Relaxed structures: P3121 B2O3(01-11) on F-43m InP(110)

2 cells of B2O3(01-11) on 3 of InP(110), with [2-1-10] along [1-10]; the film is strained by −2.0% and −3.7% in the plane and +0.6% along its normal. The learned potential PET-MAD placed the film on the substrate, for up to three pairs of terminations. DFT then relaxed up to 6 Å on each side of the interface, with the rest of the substrate held and the rest of the film rigid, and the same atoms of each slab alone.

The strained slab of P3121 B2O3(01-11) alone (60 B and 90 O atoms), relaxed in r2SCAN+rVV10:
150
Lattice="4.162 0 0 0 17.658 0 0 0 30.24" pbc="T T F"
O 0.986 2.76 7.001
O 3.066 11.59 7.004
O 0.998 0.401 7.299
O 3.079 9.229 7.301
B 0.384 1.63 7.443
B 2.465 10.458 7.445
O 2.49 4.429 7.544
O 0.416 13.264 7.544
O 0.173 5.768 7.838
O 2.263 14.596 7.835
B 2.986 5.605 7.943
B 0.914 14.439 7.942
B 1.547 3.557 7.969
B 3.635 12.39 7.966
O 3.458 1.725 8.291
O 2.255 6.712 8.327
B 0.892 6.819 8.302
O 1.377 10.559 8.293
O 0.182 15.543 8.325
B 2.981 15.648 8.298
B 3.377 8.684 8.528
B 1.304 17.514 8.523
O 0.363 7.977 8.747
O 2.453 16.808 8.743
O 1.213 3.362 9.299
O 3.295 12.192 9.295
B 3.796 1.246 9.527
B 1.714 10.074 9.527
O 0.682 0.358 9.653
O 2.763 9.191 9.661
B 1.788 3.737 10.485
O 2.853 4.593 10.455
B 3.871 12.568 10.481
O 0.773 13.425 10.456
O 3.115 1.675 10.619
O 1.033 10.505 10.619
O 0.392 6.005 11.079
O 2.477 14.833 11.085
B 3.491 5.243 11.474
O 2.252 7.291 11.518
B 1.413 14.072 11.476
O 0.176 16.117 11.522
B 0.901 7.16 11.568
B 2.987 15.988 11.574
O 1.195 3.359 11.672
O 3.28 12.194 11.67
B 3.454 1.457 11.928
O 0.17 8.253 11.947
B 2.979 8.396 11.855
B 1.373 10.285 11.928
B 0.9 17.224 11.858
O 2.252 17.079 11.953
O 0.383 0.74 12.308
O 2.464 9.569 12.308
O 3.172 5 12.787
O 1.091 13.829 12.787
O 2.824 2.133 12.92
B 1.744 2.955 12.868
O 0.743 10.962 12.92
B 3.825 11.784 12.868
B 3.827 5.324 13.945
O 0.745 6.146 13.89
B 1.746 14.153 13.945
O 2.826 14.975 13.89
O 1.085 3.273 14.027
O 3.166 12.102 14.027
O 2.467 7.536 14.507
O 0.386 16.365 14.507
O 2.245 0.017 14.873
B 1.407 6.775 14.902
O 0.164 8.846 14.873
B 3.488 15.604 14.902
B 2.978 8.706 14.968
B 0.897 17.535 14.968
O 3.269 4.903 15.119
O 1.188 13.732 15.119
B 2.972 1.093 15.281
B 1.403 3.025 15.338
B 0.891 9.921 15.281
B 3.484 11.854 15.338
O 0.158 0.945 15.375
O 2.239 9.774 15.375
O 2.464 2.267 15.734
O 0.383 11.096 15.734
O 1.091 6.526 16.213
O 3.172 15.355 16.213
O 0.743 3.659 16.347
B 3.825 4.481 16.295
O 2.824 12.488 16.347
B 1.744 13.31 16.295
O 2.826 7.672 17.316
O 0.745 16.501 17.316
B 1.746 6.85 17.371
B 3.827 15.679 17.371
O 3.166 4.799 17.453
O 1.085 13.629 17.453
O 2.467 0.233 17.934
O 0.386 9.062 17.934
O 0.164 1.543 18.3
B 3.488 8.301 18.329
O 2.245 10.372 18.3
B 1.407 17.13 18.329
B 2.978 1.403 18.395
B 0.897 10.232 18.395
O 1.206 6.444 18.576
O 3.287 15.273 18.576
O 2.248 2.504 18.736
B 0.898 2.629 18.677
O 0.167 11.333 18.736
B 2.979 11.458 18.677
B 3.487 4.541 18.762
B 1.406 13.37 18.762
O 0.392 3.786 19.157
O 2.473 12.615 19.157
O 3.144 8.079 19.63
O 1.063 16.908 19.63
O 2.855 5.186 19.787
B 1.796 6.044 19.758
O 0.774 14.014 19.787
B 3.877 14.873 19.758
O 2.774 0.597 20.593
O 0.693 9.426 20.593
B 3.82 8.529 20.718
B 1.739 17.358 20.718
O 1.214 6.403 20.946
O 3.295 15.232 20.946
O 0.373 1.812 21.5
O 2.454 10.642 21.5
B 3.39 1.105 21.727
B 1.309 9.934 21.727
O 3.475 8.051 21.948
O 1.394 16.88 21.948
B 0.906 2.957 21.973
O 2.266 3.062 21.951
B 2.987 11.786 21.973
O 0.185 11.891 21.951
B 3.004 4.165 22.324
B 1.557 6.212 22.275
B 0.923 12.994 22.324
B 3.638 15.041 22.275
O 0.189 4.005 22.449
O 2.27 12.834 22.449
O 2.509 5.348 22.695
O 0.428 14.177 22.695
B 0.4 8.151 22.8
B 2.481 16.98 22.8
O 3.094 0.549 22.953
O 1.013 9.378 22.953
O 1 7.02 23.239
O 3.081 15.849 23.239
